Relaxed structures from a DFT study of the reaction O-H* + SiH3(NSi2H6) → O-SiH2(NSi2H6)* + H2 (first ligand exchange) on amorphous SiO2 with 4.1 OH per nm²

They can include metastable forms and reference structures, such as a clean host or a free molecule. Learned potentials proposed many of the starting structures, and made any amorphous part.

A slab (H21NO60Si32), relaxed in r2SCAN+rVV10 with the first 34 atoms held:
114
Lattice="12.0481 0 0 -0.1842 12.0409 0 0 0 27.5" pbc="T T F"
H 6.495 8.504 6
H 1.397 2.37 6.221
H 5.891 4.253 6.189
H 11.44 11.547 6.235
O 0.269 11.591 6.618
O 0.771 2.226 6.933
O 8.161 3.645 7.092
H 10.633 4.226 7.212
Si 6.606 3.958 7.436
Si 6.571 8.685 7.449
Si 0.771 0.764 7.654
O 7.192 10.182 7.743
H 2.94 4.14 7.884
Si 9.444 3.98 8.027
O 5.941 2.668 8.148
O 7.549 7.546 8.092
O 5.076 8.57 8.086
O 2.237 0.405 8.21
O 6.488 5.182 8.481
O 9.145 0.083 8.704
O 11.695 0.874 8.784
O 9.067 5.368 8.81
O 3.884 10.753 8.875
O 9.703 2.679 8.951
Si 7.654 6.183 8.968
Si 7.948 10.878 9
Si 3.326 0.06 9.347
Si 10.2 1.178 9.301
Si 4.285 9.267 9.312
O 8.806 9.659 9.647
O 2.968 8.441 9.835
O 6.863 11.426 10.101
O 5.329 9.28 10.562
O 2.308 11.819 10.685
Si 3.011 4.293 9.33
O 3.002 5.888 9.462
O 4.472 1.165 9.662
Si 5.367 2.517 9.672
O 4.381 3.748 9.989
O 1.801 3.585 10.15
O 7.316 6.417 10.535
Si 2.851 7.021 10.572
O 6.523 2.632 10.822
O 10.35 1.084 10.901
Si 9.196 9.467 11.215
O 1.411 6.79 11.286
O 10.688 9.978 11.488
O 11.727 3.261 11.561
O 4.138 7.032 11.568
Si 1.294 3.301 11.663
O 8.995 7.954 11.714
Si 7.108 11.487 11.707
O 9.05 3.175 11.776
Si 10.451 2.344 11.921
Si 4.96 8.404 11.912
O 7.964 0.861 12.028
Si 7.615 2.433 12.012
Si 7.648 7.08 11.965
Si 2.012 0.279 12.14
O 8.185 10.363 12.104
O 1.951 1.913 12.219
O 0.334 11.781 12.35
O 6.406 8.002 12.49
O 1.686 4.565 12.638
Si 1.174 6.116 12.747
O 5.868 11.328 12.735
Si 11.453 10.551 12.788
O 3.967 9.255 12.855
O 7.916 6.043 13.17
O 11.702 6.141 13.331
O 0.277 9.297 13.312
O 2.756 11.615 13.269
O 10.715 1.793 13.409
O 7.17 2.751 13.539
H 4.256 5.448 13.648
O 1.962 7.148 13.736
H 4.298 3.03 13.834
O 10.416 11.185 13.88
Si 3.364 10.272 13.963
Si 1.174 8.444 14.365
Si 5.945 11.286 14.389
Si 10.316 0.644 14.473
Si 4.332 4.307 14.586
H 8.01 10.435 14.585
Si 8.211 6.468 14.728
O 9.674 7.207 14.732
O 8.752 0.855 14.791
Si 11.164 6.617 14.812
Si 7.429 1.823 14.877
O 2.282 9.486 14.89
O 7.109 10.258 14.879
O 4.56 10.692 14.942
O 6.233 0.741 14.962
H 0.61 3.34 15.071
H 6.998 8.341 15.134
H 2.401 1.761 15.23
H 5.596 4.438 15.346
O 7.076 7.401 15.36
O 0.115 7.772 15.398
O 8.342 5.128 15.642
N 3.006 4.299 15.718
H 11.707 4.595 15.653
O 11.228 0.797 15.803
Si 1.868 3.008 15.818
O 11.082 5.32 15.8
H 9.264 4.97 15.916
H 7.618 3.671 16.075
O 7.48 2.71 16.201
H 3.603 6.775 16.343
H 10.836 1.213 16.574
Si 2.978 5.56 16.922
H 1.464 2.806 17.233
H 1.566 5.839 17.286
H 3.717 5.166 18.146

A slab (H21NO60Si32), relaxed in r2SCAN+rVV10 with the first 34 atoms held:
114
Lattice="12.0481 0 0 -0.1842 12.0409 0 0 0 27.5" pbc="T T F"
H 6.495 8.504 6
H 1.397 2.37 6.221
H 5.891 4.253 6.189
H 11.44 11.547 6.235
O 0.269 11.591 6.618
O 0.771 2.226 6.933
O 8.161 3.645 7.092
H 10.633 4.226 7.212
Si 6.606 3.958 7.436
Si 6.571 8.685 7.449
Si 0.771 0.764 7.654
O 7.192 10.182 7.743
H 2.94 4.14 7.884
Si 9.444 3.98 8.027
O 5.941 2.668 8.148
O 7.549 7.546 8.092
O 5.076 8.57 8.086
O 2.237 0.405 8.21
O 6.488 5.182 8.481
O 9.145 0.083 8.704
O 11.695 0.874 8.784
O 9.067 5.368 8.81
O 3.884 10.753 8.875
O 9.703 2.679 8.951
Si 7.654 6.183 8.968
Si 7.948 10.878 9
Si 3.326 0.06 9.347
Si 10.2 1.178 9.301
Si 4.285 9.267 9.312
O 8.806 9.659 9.647
O 2.968 8.441 9.835
O 6.863 11.426 10.101
O 5.329 9.28 10.562
O 2.308 11.819 10.685
Si 3.016 4.298 9.331
O 3.016 5.894 9.463
O 4.471 1.164 9.66
Si 5.366 2.514 9.669
O 4.385 3.747 9.989
O 1.805 3.605 10.157
O 7.312 6.421 10.533
Si 2.851 7.022 10.576
O 6.531 2.617 10.806
O 10.351 1.096 10.902
Si 9.199 9.471 11.214
O 1.41 6.788 11.288
O 11.727 3.286 11.548
O 10.686 9.989 11.5
O 4.132 7.033 11.584
Si 1.294 3.317 11.669
O 8.996 7.958 11.712
Si 7.11 11.49 11.704
O 9.043 3.181 11.771
Si 10.454 2.366 11.914
Si 4.958 8.407 11.913
O 7.964 0.861 12.048
Si 7.61 2.436 12.007
Si 7.649 7.084 11.96
Si 2.01 0.284 12.14
O 8.182 10.361 12.102
O 1.943 1.917 12.204
O 0.337 11.781 12.376
O 6.404 7.998 12.495
O 1.691 4.574 12.653
O 5.867 11.314 12.723
Si 1.179 6.124 12.756
O 3.964 9.267 12.848
Si 11.423 10.575 12.812
O 7.935 6.041 13.156
O 2.773 11.642 13.273
O 10.73 1.829 13.402
O 11.714 6.153 13.357
O 0.229 9.318 13.366
O 7.129 2.771 13.514
O 1.965 7.178 13.727
O 10.348 11.225 13.864
Si 3.377 10.29 13.957
H 4.033 2.921 14.133
Si 1.18 8.468 14.373
Si 5.968 11.27 14.374
Si 10.316 0.694 14.476
H 5.191 5.298 14.481
H 8.027 10.388 14.48
Si 8.256 6.45 14.705
O 9.705 7.2 14.718
Si 11.202 6.634 14.842
O 6.258 0.721 14.939
O 8.78 1.016 14.854
Si 7.384 1.874 14.872
O 2.29 9.513 14.883
O 7.147 10.25 14.851
O 4.585 10.681 14.937
H 1.801 2.651 15.073
H 7.037 8.318 15.136
Si 3.238 2.889 15.382
O 7.119 7.377 15.36
O 0.155 7.782 15.434
O 8.403 5.094 15.595
O 11.288 0.733 15.766
Si 4.681 5.566 15.846
O 11.156 5.362 15.869
H 4.123 6.938 15.946
H 9.295 4.972 15.96
H 7.52 3.721 16.061
H 3.698 1.772 16.245
O 7.223 2.796 16.167
N 3.396 4.426 16.184
H 11.318 1.528 16.3
H 11.888 5.3 16.498
H 5.759 5.413 16.849
H 1.338 5.707 17.3
Si 2.424 4.712 17.575
H 1.758 3.45 17.988
H 3.212 5.273 18.698

A slab (H21NO60Si32), relaxed in r2SCAN+rVV10 with the first 34 atoms held:
114
Lattice="12.0481 0 0 -0.1842 12.0409 0 0 0 27.5" pbc="T T F"
H 6.495 8.504 6
H 1.397 2.37 6.221
H 5.891 4.253 6.189
H 11.44 11.547 6.235
O 0.269 11.591 6.618
O 0.771 2.226 6.933
O 8.161 3.645 7.092
H 10.633 4.226 7.212
Si 6.606 3.958 7.436
Si 6.571 8.685 7.449
Si 0.771 0.764 7.654
O 7.192 10.182 7.743
H 2.94 4.14 7.884
Si 9.444 3.98 8.027
O 5.941 2.668 8.148
O 7.549 7.546 8.092
O 5.076 8.57 8.086
O 2.237 0.405 8.21
O 6.488 5.182 8.481
O 9.145 0.083 8.704
O 11.695 0.874 8.784
O 9.067 5.368 8.81
O 3.884 10.753 8.875
O 9.703 2.679 8.951
Si 7.654 6.183 8.968
Si 7.948 10.878 9
Si 3.326 0.06 9.347
Si 10.2 1.178 9.301
Si 4.285 9.267 9.312
O 8.806 9.659 9.647
O 2.968 8.441 9.835
O 6.863 11.426 10.101
O 5.329 9.28 10.562
O 2.308 11.819 10.685
Si 3.017 4.297 9.329
O 3.017 5.894 9.458
O 4.471 1.164 9.66
Si 5.366 2.515 9.669
O 4.385 3.747 9.989
O 1.805 3.6 10.152
O 7.315 6.421 10.534
Si 2.851 7.02 10.572
O 6.532 2.62 10.804
O 10.355 1.1 10.903
Si 9.196 9.474 11.216
O 1.407 6.786 11.279
O 11.729 3.289 11.548
O 10.68 9.999 11.509
O 4.132 7.03 11.58
Si 1.297 3.315 11.665
O 8.997 7.961 11.712
Si 7.107 11.493 11.704
O 9.043 3.183 11.771
Si 10.455 2.371 11.913
Si 4.958 8.403 11.912
O 7.967 0.862 12.039
Si 7.611 2.436 12.005
Si 7.652 7.084 11.961
Si 2.01 0.282 12.141
O 8.177 10.361 12.104
O 1.943 1.914 12.201
O 0.338 11.777 12.384
O 6.404 7.996 12.494
O 1.703 4.574 12.644
Si 1.185 6.121 12.748
O 5.863 11.321 12.722
O 3.963 9.263 12.846
Si 11.419 10.578 12.824
O 7.945 6.045 13.158
O 2.772 11.636 13.272
O 10.731 1.838 13.403
O 11.725 6.138 13.36
O 0.212 9.315 13.384
O 7.129 2.767 13.513
O 1.969 7.182 13.712
O 10.354 11.234 13.885
Si 3.373 10.284 13.957
H 4.095 2.971 14.102
Si 1.176 8.457 14.372
Si 5.959 11.275 14.374
Si 10.307 0.718 14.478
H 5.373 5.223 14.508
H 8.015 10.396 14.452
Si 8.258 6.451 14.712
O 9.714 7.19 14.733
O 8.756 0.984 14.832
Si 11.205 6.606 14.847
O 7.145 10.26 14.846
O 6.238 0.725 14.943
Si 7.374 1.869 14.871
O 2.282 9.509 14.882
O 4.58 10.674 14.937
H 1.848 2.699 15.017
H 7.042 8.331 15.118
Si 3.271 2.987 15.333
O 7.128 7.394 15.356
O 0.165 7.752 15.435
O 8.374 5.1 15.611
H 4.199 7.034 15.663
O 11.273 0.951 15.755
Si 4.717 5.649 15.767
H 9.28 4.934 15.927
O 11.092 5.334 15.854
H 7.522 3.717 16.062
N 3.367 4.569 16.056
O 7.23 2.789 16.168
H 11.869 4.884 16.211
H 3.746 1.926 16.259
H 11.218 0.353 16.501
H 5.668 5.57 16.901
H 1.065 4.18 17.22
Si 2.357 4.911 17.41
H 2.077 6.365 17.487
H 2.907 4.452 18.71

A slab (H21NO60Si32), relaxed in r2SCAN+rVV10 with the first 34 atoms held:
114
Lattice="12.0481 0 0 -0.1842 12.0409 0 0 0 27.5" pbc="T T F"
H 6.495 8.504 6
H 1.397 2.37 6.221
H 5.891 4.253 6.189
H 11.44 11.547 6.236
O 0.269 11.59 6.618
O 0.771 2.226 6.933
O 8.161 3.645 7.092
H 10.634 4.226 7.212
Si 6.606 3.958 7.436
Si 6.571 8.685 7.449
Si 0.771 0.764 7.654
O 7.192 10.182 7.744
H 2.94 4.14 7.884
Si 9.444 3.98 8.027
O 5.941 2.668 8.148
O 7.549 7.546 8.092
O 5.076 8.57 8.086
O 2.237 0.405 8.21
O 6.488 5.182 8.481
O 9.145 0.083 8.704
O 11.695 0.874 8.784
O 9.067 5.368 8.81
O 3.884 10.753 8.875
O 9.703 2.679 8.951
Si 7.654 6.183 8.968
Si 7.948 10.878 9
Si 3.326 0.06 9.346
Si 10.2 1.178 9.301
Si 4.285 9.267 9.312
O 8.806 9.659 9.647
O 2.968 8.441 9.835
O 6.863 11.426 10.101
O 5.329 9.28 10.562
O 2.308 11.819 10.685
Si 3.013 4.293 9.329
O 2.997 5.888 9.465
O 4.471 1.166 9.662
Si 5.367 2.517 9.674
O 4.384 3.75 9.989
O 1.805 3.579 10.145
O 7.316 6.417 10.535
Si 2.849 7.022 10.574
O 6.522 2.629 10.828
O 10.354 1.089 10.9
Si 9.194 9.465 11.214
O 1.41 6.795 11.291
O 11.727 3.273 11.549
O 10.685 9.979 11.488
O 4.137 7.033 11.569
Si 1.294 3.303 11.658
O 8.995 7.953 11.714
Si 7.108 11.488 11.706
O 9.048 3.178 11.771
Si 10.453 2.354 11.913
Si 4.96 8.403 11.912
O 7.972 0.859 12.024
Si 7.618 2.43 12.015
Si 7.648 7.077 11.966
Si 2.009 0.278 12.14
O 8.182 10.359 12.104
O 1.945 1.912 12.217
O 0.33 11.78 12.353
O 6.406 8 12.491
O 1.691 4.566 12.63
O 5.868 11.331 12.733
Si 1.176 6.115 12.75
Si 11.449 10.55 12.789
O 3.968 9.256 12.855
O 7.919 6.038 13.168
O 11.706 6.137 13.339
O 0.277 9.297 13.311
O 2.754 11.616 13.27
O 10.727 1.808 13.4
O 7.183 2.74 13.545
H 4.288 5.395 13.592
O 1.963 7.146 13.741
H 4.315 2.986 13.851
O 10.406 11.18 13.882
Si 3.365 10.274 13.961
Si 1.175 8.444 14.364
Si 5.95 11.28 14.386
Si 10.335 0.658 14.458
H 8.001 10.397 14.517
Si 4.353 4.284 14.568
Si 8.216 6.456 14.728
O 9.674 7.206 14.731
O 8.771 0.849 14.791
Si 11.165 6.617 14.819
Si 7.446 1.814 14.886
O 2.282 9.489 14.89
O 7.114 10.243 14.862
O 4.563 10.693 14.941
O 6.252 0.727 14.969
H 0.622 3.391 15.028
H 6.996 8.325 15.131
H 2.375 1.779 15.256
H 5.615 4.431 15.328
O 7.078 7.387 15.363
O 0.111 7.783 15.398
O 8.354 5.114 15.636
O 11.294 0.928 15.738
N 3.025 4.313 15.695
H 11.69 4.591 15.672
Si 1.856 3.05 15.805
O 11.083 5.332 15.818
H 9.274 4.964 15.921
H 7.634 3.657 16.087
O 7.472 2.7 16.209
H 3.714 6.768 16.296
H 11.191 0.383 16.52
Si 3.022 5.593 16.878
H 1.432 2.892 17.219
H 1.618 5.944 17.208
H 3.716 5.186 18.124

A slab (H19NO60Si32), relaxed in r2SCAN+rVV10 with the first 34 atoms held:
112
Lattice="12.0481 0 0 -0.1842 12.0409 0 0 0 27.5" pbc="T T F"
H 6.495 8.504 6
H 1.397 2.37 6.221
H 5.891 4.253 6.189
H 11.44 11.547 6.235
O 0.269 11.591 6.618
O 0.771 2.226 6.933
O 8.161 3.645 7.092
H 10.633 4.226 7.212
Si 6.606 3.958 7.436
Si 6.571 8.685 7.449
Si 0.771 0.764 7.654
O 7.192 10.182 7.743
H 2.94 4.14 7.884
Si 9.444 3.98 8.027
O 5.941 2.668 8.148
O 7.549 7.546 8.092
O 5.076 8.57 8.086
O 2.237 0.405 8.21
O 6.488 5.182 8.481
O 9.145 0.083 8.704
O 11.695 0.874 8.784
O 9.067 5.368 8.81
O 3.884 10.753 8.875
O 9.703 2.679 8.951
Si 7.654 6.183 8.968
Si 7.948 10.878 9
Si 3.326 0.06 9.347
Si 10.2 1.178 9.301
Si 4.285 9.267 9.312
O 8.806 9.659 9.647
O 2.968 8.441 9.835
O 6.863 11.426 10.101
O 5.329 9.28 10.562
O 2.308 11.819 10.685
Si 3.022 4.29 9.323
O 3.038 5.887 9.445
O 4.473 1.161 9.66
Si 5.365 2.512 9.665
O 4.385 3.742 9.992
O 1.807 3.578 10.129
O 7.339 6.419 10.543
Si 2.862 7.014 10.555
O 6.537 2.627 10.791
O 10.361 1.103 10.902
O 1.41 6.768 11.236
Si 9.174 9.495 11.223
O 10.648 10.049 11.499
O 11.755 3.272 11.562
O 4.133 7.029 11.576
O 9.057 3.202 11.719
Si 1.324 3.296 11.652
O 9.018 7.976 11.712
Si 7.088 11.51 11.711
Si 10.458 2.379 11.904
Si 4.973 8.392 11.915
O 7.973 0.876 12.025
Si 7.632 2.452 11.973
Si 7.691 7.08 11.973
Si 1.992 0.273 12.133
O 8.127 10.352 12.107
O 1.972 1.905 12.206
O 0.304 11.812 12.357
O 6.411 7.956 12.507
O 1.767 4.557 12.605
Si 1.184 6.082 12.688
O 5.828 11.402 12.729
Si 11.398 10.606 12.813
O 4.006 9.242 12.89
O 8.042 6.057 13.17
O 11.712 6.034 13.256
O 2.713 11.579 13.257
O 10.665 1.867 13.413
O 0.187 9.334 13.352
O 7.174 2.816 13.482
O 1.908 7.156 13.688
O 10.361 11.256 13.893
Si 3.327 10.25 13.964
Si 1.082 8.421 14.345
Si 5.868 11.406 14.385
Si 10.281 0.718 14.48
H 4.596 3.555 14.462
Si 8.352 6.463 14.725
O 8.708 0.927 14.811
Si 7.403 1.926 14.842
H 4.456 6.456 14.758
H 7.531 8.666 14.824
O 6.166 0.875 14.931
Si 11.433 6.216 14.869
O 2.234 9.44 14.864
O 7.052 10.432 14.926
O 4.5 10.764 14.938
H 7.951 10.777 14.883
H 2.53 2.359 14.974
O 8.24 8.033 15.014
O 9.865 6.061 15.114
O 0.024 7.668 15.335
Si 3.603 3.225 15.515
O 0.141 5.039 15.669
O 7.39 5.546 15.679
O 11.211 0.825 15.795
H 7.44 3.852 15.977
O 7.485 2.885 16.115
N 2.892 4.729 16.066
Si 3.854 6.167 16.082
H 6.671 5.972 16.157
H 11.205 1.64 16.301
H 4.282 2.531 16.633
H 3.029 7.302 16.551
Si 1.316 4.699 16.756
H 5 6.018 17.036
H 1.046 3.32 17.226
H 1.236 5.681 17.859

A slab (H19NO60Si32), relaxed in r2SCAN+rVV10 with the first 34 atoms held:
112
Lattice="12.0481 0 0 -0.1842 12.0409 0 0 0 27.5" pbc="T T F"
H 6.495 8.504 6
H 1.397 2.37 6.221
H 5.891 4.253 6.189
H 11.44 11.547 6.235
O 0.269 11.591 6.618
O 0.771 2.226 6.933
O 8.161 3.645 7.092
H 10.633 4.226 7.212
Si 6.606 3.958 7.436
Si 6.571 8.685 7.449
Si 0.771 0.764 7.654
O 7.192 10.182 7.743
H 2.94 4.14 7.884
Si 9.444 3.98 8.027
O 5.941 2.668 8.148
O 7.549 7.546 8.092
O 5.076 8.57 8.086
O 2.237 0.405 8.21
O 6.488 5.182 8.481
O 9.145 0.083 8.704
O 11.695 0.874 8.784
O 9.067 5.368 8.81
O 3.884 10.753 8.875
O 9.703 2.679 8.951
Si 7.654 6.183 8.968
Si 7.948 10.878 9
Si 3.326 0.06 9.347
Si 10.2 1.178 9.301
Si 4.285 9.267 9.312
O 8.806 9.659 9.647
O 2.968 8.441 9.835
O 6.863 11.426 10.101
O 5.329 9.28 10.562
O 2.308 11.819 10.685
Si 3.014 4.3 9.328
O 3.027 5.896 9.456
O 4.473 1.162 9.66
Si 5.365 2.514 9.669
O 4.377 3.741 9.99
O 1.792 3.618 10.15
O 7.322 6.423 10.536
Si 2.856 7.02 10.571
O 6.528 2.626 10.807
O 10.348 1.096 10.903
Si 9.2 9.476 11.214
O 1.412 6.78 11.275
O 10.687 10.001 11.488
O 11.726 3.274 11.563
O 4.133 7.032 11.583
Si 1.294 3.318 11.664
O 9.001 7.964 11.719
Si 7.108 11.492 11.705
O 9.04 3.181 11.78
Si 10.448 2.358 11.924
Si 4.959 8.406 11.913
O 7.958 0.865 12.041
Si 7.605 2.439 12.011
Si 7.654 7.087 11.965
Si 2.012 0.29 12.137
O 8.183 10.365 12.102
O 1.962 1.923 12.189
O 0.333 11.8 12.373
O 6.405 7.999 12.495
O 1.692 4.574 12.65
Si 1.179 6.125 12.746
O 5.866 11.315 12.725
O 3.962 9.267 12.843
Si 11.427 10.584 12.8
O 7.942 6.05 13.167
O 11.711 6.156 13.34
O 0.24 9.327 13.341
O 2.768 11.644 13.271
O 10.713 1.82 13.415
O 7.118 2.769 13.519
O 1.96 7.186 13.713
O 10.354 11.216 13.861
Si 3.373 10.291 13.952
Si 1.176 8.477 14.358
Si 5.958 11.275 14.378
Si 10.293 0.676 14.48
H 8.021 10.406 14.507
H 3.495 3.057 14.651
Si 8.253 6.445 14.723
O 8.744 0.968 14.822
H 1.126 2.462 14.781
Si 11.222 6.616 14.837
O 9.718 7.162 14.762
O 6.223 0.729 14.942
Si 7.37 1.861 14.872
O 2.286 9.516 14.878
O 7.136 10.259 14.862
O 4.577 10.676 14.936
H 4.048 5.734 15.127
H 7.034 8.308 15.154
O 7.127 7.371 15.385
O 0.15 7.793 15.417
Si 2.308 2.949 15.528
O 8.384 5.079 15.606
O 11.228 0.715 15.795
O 11.287 5.343 15.847
H 9.278 4.926 15.942
H 7.522 3.702 16.068
O 7.27 2.766 16.182
N 1.932 4.54 16.163
H 11.224 1.496 16.353
Si 3.266 5.659 16.38
H 2.592 1.993 16.628
H 2.706 6.984 16.735
Si 0.394 4.755 16.883
H 11.905 3.428 17.281
H 4.155 5.194 17.473
H 0.479 5.673 18.035

A slab (H19NO60Si32), relaxed in r2SCAN+rVV10 with the first 34 atoms held:
112
Lattice="12.0481 0 0 -0.1842 12.0409 0 0 0 27.5" pbc="T T F"
H 6.495 8.504 6
H 1.397 2.37 6.221
H 5.891 4.253 6.189
H 11.44 11.547 6.235
O 0.269 11.591 6.618
O 0.771 2.226 6.933
O 8.161 3.645 7.092
H 10.633 4.226 7.212
Si 6.606 3.958 7.436
Si 6.571 8.685 7.449
Si 0.771 0.764 7.654
O 7.192 10.182 7.743
H 2.94 4.14 7.884
Si 9.444 3.98 8.027
O 5.941 2.668 8.148
O 7.549 7.546 8.092
O 5.076 8.57 8.086
O 2.237 0.405 8.21
O 6.488 5.182 8.481
O 9.145 0.083 8.704
O 11.695 0.874 8.784
O 9.067 5.368 8.81
O 3.884 10.753 8.875
O 9.703 2.679 8.951
Si 7.654 6.183 8.968
Si 7.948 10.878 9
Si 3.326 0.06 9.347
Si 10.2 1.178 9.301
Si 4.285 9.267 9.312
O 8.806 9.659 9.647
O 2.968 8.441 9.835
O 6.863 11.426 10.101
O 5.329 9.28 10.562
O 2.308 11.819 10.685
Si 3.014 4.301 9.328
O 3.03 5.898 9.453
O 4.472 1.162 9.66
Si 5.364 2.514 9.669
O 4.375 3.74 9.99
O 1.79 3.623 10.15
O 7.324 6.427 10.536
Si 2.856 7.019 10.57
O 6.529 2.627 10.804
O 10.348 1.097 10.903
Si 9.197 9.48 11.216
O 1.412 6.776 11.272
O 10.679 10.02 11.494
O 11.727 3.273 11.564
O 4.134 7.031 11.582
Si 1.294 3.322 11.664
O 9.004 7.968 11.721
Si 7.104 11.492 11.705
O 9.039 3.18 11.784
Si 10.447 2.359 11.925
Si 4.961 8.404 11.912
O 7.954 0.865 12.04
Si 7.602 2.439 12.012
Si 7.658 7.088 11.967
Si 2.015 0.295 12.135
O 8.18 10.367 12.105
O 1.967 1.928 12.186
O 0.336 11.81 12.382
O 6.406 7.997 12.496
O 1.693 4.575 12.652
Si 1.178 6.126 12.745
O 5.862 11.312 12.725
O 3.958 9.266 12.838
Si 11.421 10.599 12.806
O 7.95 6.046 13.162
O 11.714 6.157 13.344
O 0.231 9.337 13.342
O 2.769 11.649 13.273
O 10.713 1.82 13.415
O 7.107 2.77 13.515
O 1.958 7.195 13.705
Si 3.373 10.29 13.947
O 10.37 11.238 13.885
Si 1.17 8.482 14.352
Si 5.954 11.273 14.378
Si 10.272 0.704 14.499
H 8.018 10.411 14.524
H 3.503 2.957 14.719
Si 8.264 6.421 14.724
O 8.719 0.968 14.817
H 1.123 2.426 14.772
Si 11.228 6.612 14.846
O 9.721 7.153 14.767
O 6.203 0.729 14.935
Si 7.347 1.865 14.873
O 2.276 9.526 14.873
O 7.13 10.258 14.867
O 4.574 10.668 14.936
H 4.043 5.664 15.03
H 7.031 8.269 15.167
O 7.13 7.333 15.394
O 0.15 7.801 15.415
Si 2.285 2.912 15.558
O 8.406 5.046 15.588
H 12.011 0.745 15.927
O 11.064 0.886 15.893
H 9.3 4.882 15.919
O 11.308 5.346 15.856
H 7.513 3.693 16.083
O 7.218 2.768 16.18
N 1.942 4.516 16.154
Si 3.299 5.618 16.309
H 2.491 1.948 16.672
H 2.769 6.957 16.66
Si 0.419 4.783 16.908
H 11.927 3.494 17.388
H 4.217 5.157 17.38
H 0.566 5.781 17.987

A slab (H19NO60Si32), relaxed in r2SCAN+rVV10 with the first 34 atoms held:
112
Lattice="12.0481 0 0 -0.1842 12.0409 0 0 0 27.5" pbc="T T F"
H 6.495 8.504 6
H 1.397 2.37 6.221
H 5.891 4.253 6.189
H 11.44 11.547 6.236
O 0.269 11.59 6.618
O 0.771 2.226 6.933
O 8.161 3.645 7.092
H 10.634 4.226 7.212
Si 6.606 3.958 7.436
Si 6.571 8.685 7.449
Si 0.771 0.764 7.654
O 7.192 10.182 7.744
H 2.94 4.14 7.884
Si 9.444 3.98 8.027
O 5.941 2.668 8.148
O 7.549 7.546 8.092
O 5.076 8.57 8.086
O 2.237 0.405 8.21
O 6.488 5.182 8.481
O 9.145 0.083 8.704
O 11.695 0.874 8.784
O 9.067 5.368 8.81
O 3.884 10.753 8.875
O 9.703 2.679 8.951
Si 7.654 6.183 8.968
Si 7.948 10.878 9
Si 3.326 0.06 9.346
Si 10.2 1.178 9.301
Si 4.285 9.267 9.312
O 8.806 9.659 9.647
O 2.968 8.441 9.835
O 6.863 11.426 10.101
O 5.329 9.28 10.562
O 2.308 11.819 10.685
Si 3.016 4.293 9.33
O 3.007 5.888 9.465
O 4.471 1.164 9.661
Si 5.368 2.514 9.671
O 4.385 3.746 9.989
O 1.806 3.584 10.148
O 7.319 6.418 10.535
Si 2.849 7.021 10.573
O 6.53 2.618 10.814
O 10.354 1.095 10.902
Si 9.197 9.467 11.213
O 1.403 6.794 11.278
O 10.687 9.984 11.488
O 11.728 3.281 11.553
O 4.131 7.03 11.579
Si 1.296 3.311 11.662
O 9 7.954 11.712
Si 7.109 11.488 11.705
O 9.044 3.177 11.78
Si 10.454 2.361 11.918
Si 4.96 8.401 11.911
O 7.969 0.857 12.043
Si 7.611 2.431 12.015
Si 7.653 7.079 11.965
Si 2.007 0.28 12.14
O 8.18 10.356 12.101
O 1.94 1.914 12.215
O 0.333 11.778 12.371
O 6.406 7.997 12.489
O 1.7 4.576 12.631
Si 1.177 6.123 12.742
O 5.866 11.321 12.726
O 3.967 9.261 12.847
Si 11.425 10.565 12.801
O 7.936 6.046 13.168
O 2.762 11.627 13.272
O 10.734 1.822 13.407
O 11.715 6.133 13.351
O 0.232 9.31 13.355
O 7.139 2.756 13.528
O 1.965 7.169 13.718
O 10.35 11.212 13.852
Si 3.371 10.278 13.955
Si 1.172 8.453 14.366
Si 5.959 11.275 14.378
Si 10.317 0.678 14.471
H 8.019 10.398 14.503
Si 8.235 6.457 14.727
O 9.698 7.192 14.746
O 8.775 0.963 14.841
H 3.165 2.419 14.769
Si 11.189 6.61 14.836
Si 7.398 1.856 14.885
O 2.284 9.497 14.879
O 7.133 10.253 14.857
O 4.573 10.683 14.937
O 6.249 0.723 14.954
H 7.024 8.331 15.138
H 1.106 3.59 15.226
O 7.104 7.392 15.366
O 0.146 7.761 15.419
O 8.355 5.106 15.625
O 11.268 0.777 15.755
O 11.099 5.331 15.844
Si 2.285 2.914 15.851
H 11.819 4.691 15.877
H 9.263 4.939 15.931
H 7.538 3.705 16.077
O 7.297 2.764 16.19
H 3.016 3.917 16.662
N 1.64 1.627 16.814
Si 11.994 1.464 17.044
H 4.114 0.908 17.132
H 11.385 2.802 17.242
H 2.263 11.178 17.263
Si 2.759 0.544 17.61
H 11.776 0.586 18.213
H 2.688 0.702 19.082
